Relaxed structures from a DFT study of these cases:
- an O vacancy with added N near the interface of amorphous HfO2 on amorphous InGa3Zn2O8
- an O vacancy near the interface of amorphous HfO2 on amorphous InGa3Zn2O8

They can include metastable forms and reference structures, such as a clean host or a free molecule. Learned potentials proposed many of the starting structures, and made any amorphous part.

A periodic cell (Ga30Hf40In10NO159Zn20, net moment 1 μB), relaxed in r2SCAN:
260
Lattice="11 0 0 0 11 0 0 0 25.96" pbc="T T T"
O 6.261 8.382 0.005
Ga 0.857 4.844 0.175
O 0.626 1.338 0.384
Ga 1.799 9.366 0.547
O 4.502 5.74 0.728
O 4.279 10.987 0.667
O 0.492 8.087 0.829
O 10.264 5.839 0.937
O 3.43 8.454 0.907
Zn 4.763 1.889 0.98
In 9.741 2.433 1.098
O 7.686 9.957 1.308
Zn 7.278 0.846 1.709
O 1.82 5.516 1.662
O 7.175 5.859 1.698
Zn 7.072 7.968 1.776
In 9.779 9.806 1.816
O 1.04 10.375 1.94
Ga 1.403 1.298 2.131
O 6.212 2.62 2.132
Zn 5.698 4.574 2.051
Ga 4.5 9.77 2.09
O 3.157 2.031 2.179
Ga 0.498 6.779 2.257
O 9.018 7.78 2.339
O 0.59 3.038 2.39
O 9.332 0.852 2.476
Ga 8.889 5.611 2.522
In 3.459 6.768 2.451
O 8.897 3.724 2.552
Zn 2.619 3.848 2.688
O 5.231 8.077 2.848
O 5.773 0.056 2.995
O 1.699 7.853 3.161
O 4.237 4.899 3.362
O 3.342 10.158 3.476
Zn 7.54 2.875 3.606
O 10.585 5.801 3.553
Zn 4.046 1.005 3.699
Ga 1.496 9.667 3.724
Ga 0.161 4.075 3.893
O 10.314 9.636 3.981
O 1.173 0.764 4.068
O 8.173 6.044 4.29
In 10.087 0.794 4.506
In 9.067 7.944 4.49
Ga 6.745 10.647 4.483
O 1.899 4.287 4.562
Ga 5.456 7.871 4.699
O 7.104 8.879 4.696
O 3.488 6.907 4.856
O 8.029 0.957 4.958
O 10.239 2.966 5.039
O 6.608 3.546 5.097
Ga 3.478 5.052 5.147
O 3.684 1.949 5.275
Ga 7.22 5.177 5.553
O 1.637 9.359 5.593
O 5.894 6.423 5.71
O 5.881 0.229 6.005
In 1.905 1.223 6.032
Ga 2.773 8.05 6.089
Zn 5.076 2.874 6.157
O 4.583 8.699 6.337
O 9.767 7.89 6.451
O 10.825 0.331 6.567
Zn 0.028 9.324 6.687
Ga 7.476 1.087 6.789
Ga 10.45 3.384 6.811
O 4.087 4.513 6.817
Ga 4.743 10.376 7.141
O 1.067 2.653 7.327
O 10.536 5.14 7.286
O 7.946 5.17 7.276
O 3.045 0.042 7.444
Zn 5.686 7.251 7.394
O 6.323 2.312 7.576
O 9.111 2.299 7.602
Ga 9.13 6.606 7.612
O 2.049 7.45 7.668
O 8.345 10.747 7.808
Zn 0.94 5.914 8.213
O 7.437 7.63 8.205
Ga 9.966 0.61 8.255
O 5.804 10.365 8.63
In 7.702 3.584 8.686
Ga 4.209 4.662 8.731
O 0.394 9.841 8.669
Ga 7.474 9.394 8.849
O 4.568 6.664 8.851
Ga 2.195 10.389 8.955
Zn 1.74 2.662 9.051
Zn 5.447 1.574 9.174
O 3.746 2.887 9.16
O 10.221 6.9 9.209
Ga 2.889 7.424 9.383
O 2.393 5.487 9.527
O 6 4.6 9.556
O 3.474 9.208 9.575
O 1.87 0.806 10.038
Ga 10.737 8.703 10.031
O 9.931 1.005 10.103
O 7.189 2.007 10.091
O 8.948 9.318 10.13
In 6.332 6.607 10.165
O 8.877 4.133 10.453
O 1.395 7.827 10.548
O 6.449 8.777 10.464
Ga 4.924 9.9 10.639
O 4.795 0.72 10.728
Ga 9.574 5.848 10.656
O 1.125 3.239 10.78
Ga 8.3 0.845 11.016
In 3.282 2.023 11.225
O 8.156 6.818 11.172
Zn 0.469 0.386 11.318
Ga 1.85 4.93 11.301
Zn 7.204 3.379 11.578
O 3.456 4.042 11.741
O 10.989 5.372 11.709
Ga 7.961 8.737 11.681
O 0.068 9.562 11.829
In 10.267 3.084 11.937
O 5.099 6.674 11.851
O 7.655 10.596 12.208
Ga 1.254 8.039 12.424
O 4.664 9.394 12.376
O 8.347 2.014 12.503
Ga 4.709 5.062 12.508
O 2.127 6.293 12.783
O 2.913 0.885 12.891
O 0.135 1.44 12.887
O 6.171 4.061 12.951
Zn 5.742 8.022 13.184
O 10.692 7.571 13.408
O 7.673 8.144 13.408
Zn 3.577 10.178 13.629
O 1.28 3.584 13.744
O 9.812 4.086 13.738
Zn 10.206 9.518 13.716
Hf 0.208 5.578 13.871
O 2.22 8.639 13.967
Hf 7.425 0.731 14.074
Hf 1.642 1.516 14.273
O 4.274 5.275 14.344
O 5.765 1.988 14.72
Hf 3.192 6.964 14.705
Zn 8.613 7.051 14.657
O 8.842 10.518 14.765
O 4.953 7.947 14.949
O 0.412 10.609 14.906
Hf 5.622 3.97 15.038
O 6.01 10.581 15.247
O 8.519 2.043 15.278
O 1.65 5.775 15.347
O 3.052 10.826 15.416
O 3.129 2.534 15.482
O 7.243 5.026 15.498
N 9.964 5.943 15.532
Hf 9.078 4.082 15.748
O 0.596 1.826 15.999
Hf 9.909 0.751 16.078
Hf 4.604 0.991 16.12
Hf 1.512 9.456 16.201
O 7.801 7.753 16.283
Hf 6.107 8.867 16.462
O 2.759 7.823 16.561
O 10.961 8.107 16.725
O 5.374 3.963 17.025
O 10.905 4.001 16.95
Hf 0.493 6.131 16.977
Hf 1.856 2.973 17.167
O 10.114 10.344 17.507
O 5.959 1.236 17.606
O 5.404 7.216 17.589
O 8.398 4.264 17.668
Hf 6.827 5.666 17.762
Hf 9.094 8.469 17.756
O 9.502 1.784 17.866
O 3.492 1.859 17.89
O 7.47 9.72 17.889
O 4.873 9.784 17.872
O 2.098 10.17 17.887
O 2.097 4.833 17.98
Hf 3.639 8.114 18.45
O 1.054 1.879 18.697
O 8.194 6.836 18.726
Hf 5.281 2.869 18.797
Hf 10.029 3.614 18.855
O 10.699 5.748 18.86
O 1.633 7.576 19.009
Hf 6.396 10.97 19.22
Hf 10.044 0.411 19.258
Hf 2.657 0.529 19.348
O 6.037 4.812 19.379
O 10.085 8.434 19.547
O 3.788 6.455 19.651
O 6.912 2.114 19.797
Hf 1.736 5.654 19.871
O 4.628 0.949 19.996
O 3.254 9.461 20.092
O 8.333 10.814 20.125
O 8.825 4.504 20.223
O 0.752 10.796 20.189
O 0.662 3.954 20.345
O 4.177 3.443 20.418
Hf 9.43 6.469 20.441
O 9.82 2.083 20.453
Hf 0.92 8.78 20.528
O 6.117 9.737 20.904
Hf 4.711 5.332 21.144
O 2.362 1.606 21.168
Hf 7.624 3.249 21.294
O 0.368 6.794 21.258
O 8.046 7.674 21.331
Hf 0.548 2.311 21.49
O 2.624 5.583 21.711
Hf 8.07 9.619 21.804
Hf 4.354 9.051 21.863
O 10.235 9.473 21.927
Hf 4.213 2.018 22
O 6.616 4.897 21.95
O 5.266 7.177 22.001
O 2.269 8.429 22.133
O 6.225 2.138 22.51
O 9.101 5.675 22.463
O 4.235 10.967 22.526
O 8.703 2.781 22.947
O 4.224 3.976 22.887
Hf 7.206 6.662 22.936
O 0.47 3.462 23.118
Hf 1.617 6.747 23.052
O 0.406 0.931 23.219
O 7.133 8.712 23.469
O 8.638 10.751 23.486
Hf 10.635 10.155 23.731
Hf 9.659 4.355 23.856
O 3.169 1.717 24.026
O 0.32 8.207 23.954
O 4.247 8.922 24.014
Hf 7.101 2.202 24.41
O 3.086 6.349 24.389
O 0.294 5.786 24.496
O 5.775 5.958 24.457
Hf 3.92 10.864 24.558
O 6.066 0.311 24.703
Hf 1.26 2.161 24.652
O 8.446 6.639 24.721
Hf 4.126 4.472 24.771
O 8.011 3.956 25.027
O 1.914 10.312 24.954
Hf 7.474 9.934 25.136
Hf 4.609 7.45 25.347
O 5.414 3.005 25.4
Hf 10.181 7.358 25.379
O 10.662 3.491 25.522
O 2.315 3.818 25.464
O 9.584 9.418 25.497
Zn 7.202 5.51 25.794
O 8.208 1.306 25.897

A periodic cell (Ga30Hf40In10NO159Zn20, charge +4, net moment 1 μB), relaxed in r2SCAN:
260
Lattice="11 0 0 0 11 0 0 0 25.96" pbc="T T T"
Ga 0.883 4.732 0.287
O 0.647 1.244 0.392
Ga 1.857 9.251 0.582
O 4.561 5.64 0.693
O 0.687 7.852 0.724
O 4.326 10.941 0.662
O 3.537 8.395 0.903
Zn 4.789 1.838 1.036
O 10.28 5.729 0.963
In 9.712 2.402 1.11
O 7.681 9.89 1.314
Zn 7.281 0.794 1.723
O 1.872 5.457 1.73
O 7.238 5.843 1.671
Zn 7.135 7.923 1.806
In 9.789 9.817 1.839
O 1.027 10.278 1.923
Ga 1.416 1.271 2.124
O 6.239 2.606 2.147
Zn 5.766 4.56 2.109
Ga 4.54 9.75 2.114
O 3.175 1.996 2.195
O 0.606 3.033 2.342
Ga 0.525 6.743 2.285
O 9.149 7.774 2.3
O 9.314 0.833 2.476
Ga 8.923 5.55 2.547
In 3.478 6.766 2.478
O 8.889 3.675 2.584
Zn 2.721 3.813 2.745
O 5.272 8.063 2.855
O 5.786 0.051 3.005
O 1.709 7.852 3.156
O 4.293 4.949 3.399
O 3.353 10.141 3.474
O 10.603 5.769 3.574
Zn 4.054 0.98 3.736
Zn 7.537 2.832 3.662
Ga 1.5 9.66 3.731
Ga 0.234 4.06 3.867
O 1.176 0.766 4.028
O 10.303 9.674 4.016
O 8.154 6.104 4.245
In 10.087 0.833 4.501
In 9.079 7.976 4.473
Ga 6.769 10.691 4.503
O 1.958 4.267 4.582
Ga 5.459 7.94 4.714
O 7.121 8.925 4.704
O 8.021 1.057 4.927
O 3.472 6.964 4.898
O 10.316 2.988 5.04
O 6.608 3.61 5.121
Ga 3.493 5.12 5.186
O 3.699 1.986 5.276
Ga 7.195 5.263 5.519
O 1.62 9.397 5.601
O 5.878 6.502 5.737
O 5.899 0.315 6.004
In 1.881 1.321 5.988
Ga 2.774 8.12 6.126
Zn 5.053 2.958 6.169
O 4.584 8.787 6.358
O 9.722 7.991 6.457
O 10.816 0.421 6.555
Zn 10.985 9.427 6.65
Ga 7.466 1.232 6.76
Ga 10.481 3.492 6.793
O 4.086 4.598 6.882
Ga 4.729 10.489 7.121
O 1.073 2.727 7.332
O 10.521 5.237 7.329
O 7.897 5.347 7.254
O 3.022 0.132 7.412
Zn 5.684 7.347 7.414
O 9.101 2.421 7.543
O 6.31 2.43 7.596
Ga 9.117 6.716 7.618
O 2.04 7.572 7.73
O 8.316 10.897 7.806
Ga 9.944 0.753 8.232
Zn 0.932 6.031 8.227
O 7.37 7.79 8.325
In 7.718 3.732 8.587
O 0.347 10.004 8.691
O 5.733 10.55 8.661
Ga 4.241 4.81 8.791
O 4.578 6.772 8.922
Ga 7.413 9.601 8.865
Ga 2.172 10.483 8.906
Zn 1.894 2.756 8.975
Zn 5.474 1.637 9.215
O 3.838 3.034 9.245
O 10.175 7.081 9.205
Ga 2.849 7.546 9.448
O 2.393 5.637 9.591
O 3.428 9.324 9.632
O 6.079 4.76 9.734
O 1.938 0.912 10.007
Ga 10.679 8.825 9.995
O 9.953 1.285 10.085
O 7.192 2.193 10.09
O 8.913 9.54 10.129
O 8.913 4.397 10.232
In 6.345 6.843 10.214
O 1.303 7.963 10.625
O 6.38 9.027 10.571
O 1.289 3.349 10.74
Ga 9.53 6.072 10.671
Ga 4.808 10.073 10.722
O 4.83 0.891 10.873
Ga 8.378 1.295 11.128
Zn 0.511 0.47 11.191
In 3.276 2.159 11.28
Zn 7.007 3.767 11.301
Ga 1.887 5.078 11.344
O 8.164 7.079 11.302
In 10.388 3.261 11.595
O 10.94 5.445 11.678
Ga 7.946 9.024 11.656
O 3.483 4.168 11.876
O 10.965 9.673 11.883
O 5.187 6.734 11.977
O 7.803 0.002 12.269
O 8.459 2.8 12.426
Ga 1.02 8.15 12.511
O 4.443 9.598 12.47
Ga 4.773 5.147 12.676
O 10.733 1.328 12.753
O 1.987 6.397 12.831
O 2.526 1.082 12.911
O 6.179 3.999 13.111
Zn 5.577 8.239 13.186
O 7.471 8.685 13.402
O 0.537 3.689 13.475
O 10.528 7.556 13.546
Zn 10.206 10.475 13.487
Zn 3.191 10.382 13.609
O 8.982 5.389 13.709
Hf 0.084 5.613 13.881
O 1.995 8.728 14.058
Hf 7.265 0.386 14.216
Hf 1.221 1.932 14.16
Zn 8.632 7.359 14.18
Hf 7.916 3.855 14.292
O 4.101 5.265 14.405
Hf 3.06 7.021 14.671
O 5.546 1.686 14.893
O 8.892 10.54 14.943
O 0.458 0.092 15.012
O 4.899 7.829 14.973
O 8.32 1.983 15.065
O 2.861 2.691 15.218
Hf 4.777 3.562 15.264
O 1.55 5.819 15.328
O 6.085 10.239 15.319
O 3.024 10.625 15.555
O 6.607 4.505 15.761
O 10.372 5.192 15.956
O 0.386 2.408 16.091
N 9.257 4.458 16.084
O 7.919 7.439 16.122
Hf 9.843 1.034 16.152
Hf 1.306 9.599 16.238
Hf 4.702 0.358 16.361
Hf 6.178 8.52 16.434
O 2.608 7.68 16.629
O 10.885 7.974 16.566
Hf 2.178 2.797 17.179
O 4.329 3.561 17.154
Hf 0.878 6.332 17.168
O 8.913 4.275 17.347
O 10.336 10.37 17.293
Hf 7.041 5.604 17.543
O 5.494 7.01 17.64
O 4.805 9.588 17.615
O 6.089 1.067 17.686
Hf 9.152 8.422 17.662
O 3.482 1.347 17.823
O 7.497 9.55 17.85
O 9.428 1.655 18
O 1.886 4.601 17.97
O 2.017 9.941 18.012
Hf 3.644 7.96 18.454
O 1.06 1.779 18.622
O 8.393 6.75 18.629
Hf 5.322 2.662 18.807
O 6.34 4.396 18.815
O 10.791 5.574 18.822
Hf 10.318 3.335 18.922
O 1.638 7.374 18.963
Hf 10.204 0.126 19.247
Hf 2.736 0.32 19.439
O 10.225 8.765 19.352
Hf 6.588 10.917 19.361
O 3.755 6.218 19.661
O 6.995 1.929 19.909
O 4.711 0.808 20.008
O 8.872 4.209 19.965
Hf 1.717 5.489 19.978
O 3.387 9.284 20.057
O 8.464 10.678 20.162
O 4.363 3.383 20.435
O 0.704 3.784 20.418
Hf 9.446 6.144 20.386
O 0.884 10.74 20.352
O 9.984 1.852 20.457
Hf 0.926 8.681 20.581
O 6.233 9.631 20.964
O 2.471 1.599 21.109
O 0.331 6.689 21.186
Hf 7.7 3.144 21.347
Hf 4.595 5.238 21.335
O 8.222 7.496 21.285
Hf 0.615 2.069 21.599
O 6.593 4.814 21.727
O 2.548 5.432 21.808
Hf 8.21 9.443 21.834
Hf 4.433 8.96 21.905
O 10.371 9.324 21.935
O 5.309 7.08 21.991
Hf 4.269 1.934 22.072
O 2.318 8.293 22.108
O 9.044 5.277 22.264
O 6.26 2.095 22.534
O 4.242 10.879 22.519
O 4.23 3.904 22.946
Hf 7.263 6.505 22.872
O 8.721 2.644 23.014
O 0.478 3.318 23.151
Hf 1.651 6.655 23.167
O 0.519 0.782 23.26
O 7.287 8.516 23.458
O 8.756 10.58 23.491
Hf 10.739 10.019 23.797
Hf 9.668 4.264 23.928
O 3.207 1.625 24.03
O 0.331 8.068 23.966
O 4.338 8.831 24.014
Hf 7.129 2.079 24.45
O 5.866 5.846 24.409
O 3.162 6.288 24.392
O 0.341 5.661 24.526
O 8.621 6.295 24.546
O 6.11 0.171 24.648
Hf 3.946 10.768 24.584
Hf 1.298 2.103 24.7
Hf 4.169 4.381 24.88
O 1.951 10.164 24.957
O 8.066 3.784 25.143
Hf 7.541 9.847 25.151
O 5.436 2.888 25.405
Hf 10.211 7.236 25.433
Hf 4.715 7.364 25.365
O 10.702 3.396 25.549
O 2.355 3.735 25.525
O 9.652 9.287 25.547
Zn 7.264 5.405 25.786
O 8.235 1.131 25.885
O 6.409 8.231 25.917

A periodic cell (Ga30Hf40In10NO159Zn20, charge +4, net moment 1 μB), relaxed in HSE06:
260
Lattice="11 0 0 0 11 0 0 0 25.96" pbc="T T T"
Ga 0.88 4.755 0.258
O 0.655 1.26 0.407
Ga 1.851 9.257 0.59
O 4.557 5.657 0.683
O 0.683 7.859 0.723
O 4.336 10.945 0.662
O 3.533 8.403 0.899
Zn 4.78 1.847 1.042
O 10.276 5.749 0.952
In 9.732 2.403 1.127
O 7.694 9.9 1.299
Zn 7.287 0.799 1.714
O 1.865 5.458 1.708
O 7.24 5.843 1.673
Zn 7.132 7.928 1.804
In 9.779 9.82 1.856
O 1.01 10.277 1.931
Ga 1.413 1.267 2.142
Zn 5.763 4.567 2.115
Ga 4.536 9.758 2.115
O 3.166 1.999 2.204
O 6.236 2.608 2.151
Ga 0.528 6.738 2.275
O 9.137 7.789 2.317
O 0.603 3.017 2.369
O 9.32 0.835 2.485
In 3.475 6.77 2.459
O 8.892 3.681 2.577
Ga 8.924 5.554 2.55
Zn 2.699 3.821 2.738
O 5.255 8.07 2.855
O 5.784 0.05 3.007
O 1.719 7.846 3.138
O 4.273 4.967 3.386
O 3.34 10.15 3.459
O 10.609 5.761 3.554
Zn 4.043 0.984 3.738
Zn 7.541 2.837 3.661
Ga 1.502 9.65 3.728
Ga 0.228 4.058 3.876
O 1.17 0.755 4.047
O 10.282 9.677 4.022
O 8.175 6.104 4.256
In 10.086 0.826 4.509
In 9.056 7.989 4.479
Ga 6.763 10.692 4.503
O 1.953 4.278 4.578
Ga 5.445 7.937 4.711
O 7.105 8.926 4.69
O 8.022 1.044 4.938
O 3.475 6.969 4.905
O 10.318 2.982 5.048
O 6.602 3.628 5.107
Ga 3.482 5.13 5.177
O 3.697 1.961 5.3
Ga 7.199 5.27 5.52
O 1.604 9.368 5.589
O 5.89 6.512 5.734
O 5.9 0.302 6.009
In 1.879 1.31 5.997
Ga 2.774 8.119 6.131
Zn 5.056 2.964 6.166
O 4.578 8.788 6.354
O 9.709 7.983 6.454
O 10.804 0.415 6.567
Zn 10.979 9.421 6.652
Ga 7.458 1.214 6.764
Ga 10.488 3.48 6.799
O 4.087 4.605 6.869
Ga 4.725 10.483 7.122
O 1.075 2.709 7.332
O 10.534 5.225 7.328
O 7.91 5.338 7.251
O 3.01 0.101 7.407
Zn 5.68 7.349 7.413
O 6.322 2.427 7.592
O 9.105 2.423 7.554
Ga 9.136 6.695 7.609
O 2.05 7.564 7.732
O 8.306 10.896 7.819
Ga 9.926 0.758 8.232
Zn 0.935 6.032 8.235
O 7.355 7.786 8.332
In 7.719 3.728 8.585
O 0.356 9.985 8.7
O 5.729 10.542 8.656
Ga 4.249 4.81 8.782
O 4.574 6.764 8.925
Ga 7.408 9.589 8.868
Ga 2.172 10.473 8.913
Zn 1.902 2.744 8.977
Zn 5.482 1.64 9.221
O 3.84 3.043 9.245
O 10.17 7.068 9.206
Ga 2.848 7.54 9.451
O 2.393 5.634 9.598
O 3.42 9.316 9.649
O 6.088 4.767 9.716
O 1.94 0.907 10.006
Ga 10.68 8.813 9.996
O 9.939 1.272 10.084
O 7.192 2.203 10.099
O 8.911 9.52 10.13
O 8.913 4.388 10.229
In 6.339 6.841 10.21
O 1.298 7.948 10.628
O 6.377 9.025 10.571
O 1.284 3.345 10.74
Ga 9.526 6.059 10.669
Ga 4.805 10.069 10.726
O 4.814 0.885 10.863
Ga 8.374 1.305 11.136
Zn 0.496 0.465 11.175
In 3.273 2.152 11.277
Zn 7.034 3.785 11.296
Ga 1.89 5.066 11.344
O 8.157 7.068 11.283
In 10.399 3.261 11.608
Ga 7.941 9.012 11.649
O 10.936 5.435 11.678
O 3.485 4.154 11.877
O 10.969 9.664 11.879
O 5.197 6.713 11.975
O 7.807 0.009 12.275
O 8.48 2.804 12.426
Ga 1.016 8.139 12.51
O 4.456 9.599 12.473
O 10.752 1.331 12.749
Ga 4.773 5.132 12.678
O 1.984 6.381 12.833
O 2.54 1.088 12.912
O 6.194 4.001 13.106
Zn 5.58 8.227 13.179
O 7.479 8.672 13.389
O 0.546 3.684 13.475
O 10.535 7.544 13.544
Zn 10.215 10.487 13.479
Zn 3.193 10.377 13.604
O 8.987 5.384 13.717
Hf 0.087 5.606 13.877
O 2.001 8.714 14.049
Hf 7.266 0.389 14.221
Hf 1.233 1.929 14.159
Zn 8.637 7.356 14.183
Hf 7.921 3.854 14.298
O 4.103 5.253 14.405
Hf 3.057 7.011 14.67
O 5.551 1.683 14.907
O 8.896 10.549 14.937
O 0.462 0.088 15.013
O 4.895 7.817 14.969
O 8.325 1.983 15.06
O 2.869 2.685 15.225
Hf 4.781 3.556 15.276
O 1.543 5.821 15.33
O 6.088 10.238 15.322
O 3.024 10.621 15.553
O 6.611 4.501 15.764
O 10.369 5.184 15.956
Hf 9.851 1.03 16.146
O 0.4 2.397 16.084
N 9.267 4.462 16.088
O 7.917 7.441 16.132
Hf 1.314 9.594 16.241
Hf 4.7 0.345 16.37
Hf 6.171 8.515 16.431
O 2.599 7.674 16.628
O 10.882 7.973 16.578
Hf 2.182 2.793 17.179
O 4.323 3.555 17.161
Hf 0.874 6.33 17.169
O 8.924 4.285 17.34
O 10.333 10.369 17.288
Hf 7.045 5.603 17.547
O 5.498 7.008 17.641
O 4.795 9.574 17.597
O 6.083 1.059 17.696
Hf 9.146 8.425 17.667
O 3.483 1.342 17.823
O 7.487 9.543 17.855
O 9.445 1.656 17.995
O 1.871 4.597 17.969
O 2.021 9.937 18.012
Hf 3.639 7.956 18.454
O 1.068 1.776 18.618
O 8.396 6.75 18.634
Hf 5.321 2.658 18.812
O 6.345 4.387 18.806
O 10.792 5.572 18.832
Hf 10.323 3.33 18.928
O 1.636 7.37 18.963
Hf 10.214 0.128 19.241
Hf 2.737 0.318 19.44
O 10.224 8.78 19.35
Hf 6.594 10.925 19.371
O 3.746 6.214 19.66
O 6.99 1.932 19.918
O 4.71 0.814 20.01
O 8.878 4.201 19.971
Hf 1.712 5.489 19.976
O 3.41 9.285 20.049
O 8.471 10.68 20.159
O 0.892 10.733 20.347
O 10.008 1.844 20.449
O 4.372 3.388 20.441
O 0.706 3.78 20.421
Hf 9.441 6.136 20.388
Hf 0.913 8.679 20.581
O 6.243 9.642 20.971
O 2.473 1.598 21.108
O 0.327 6.691 21.186
Hf 4.586 5.246 21.337
O 8.23 7.498 21.291
Hf 7.681 3.164 21.353
Hf 0.62 2.07 21.604
O 6.582 4.835 21.723
O 2.542 5.441 21.805
Hf 8.217 9.445 21.832
Hf 4.44 8.972 21.902
O 10.376 9.329 21.937
O 5.303 7.09 21.986
Hf 4.267 1.94 22.073
O 2.321 8.297 22.093
O 9.025 5.273 22.263
O 6.254 2.117 22.544
O 4.247 10.888 22.524
O 4.222 3.911 22.943
Hf 7.256 6.515 22.87
O 8.712 2.652 23.006
O 0.469 3.313 23.159
Hf 1.657 6.671 23.16
O 0.52 0.788 23.269
O 7.286 8.524 23.451
O 8.762 10.574 23.491
Hf 10.742 10.024 23.799
Hf 9.665 4.265 23.923
O 3.201 1.628 24.032
O 0.344 8.08 23.966
O 4.335 8.843 24.01
O 5.861 5.862 24.407
O 3.165 6.299 24.387
Hf 7.124 2.097 24.456
O 0.339 5.671 24.513
O 8.625 6.314 24.536
Hf 3.949 10.777 24.587
O 6.121 0.182 24.654
Hf 1.297 2.112 24.709
Hf 4.168 4.396 24.873
O 1.958 10.175 24.973
O 8.052 3.81 25.112
Hf 7.545 9.847 25.143
O 5.426 2.902 25.409
Hf 10.216 7.245 25.424
Hf 4.712 7.377 25.361
O 2.351 3.749 25.51
O 9.655 9.288 25.542
O 10.697 3.408 25.559
Zn 7.273 5.43 25.78
O 8.243 1.173 25.894
O 6.408 8.238 25.916
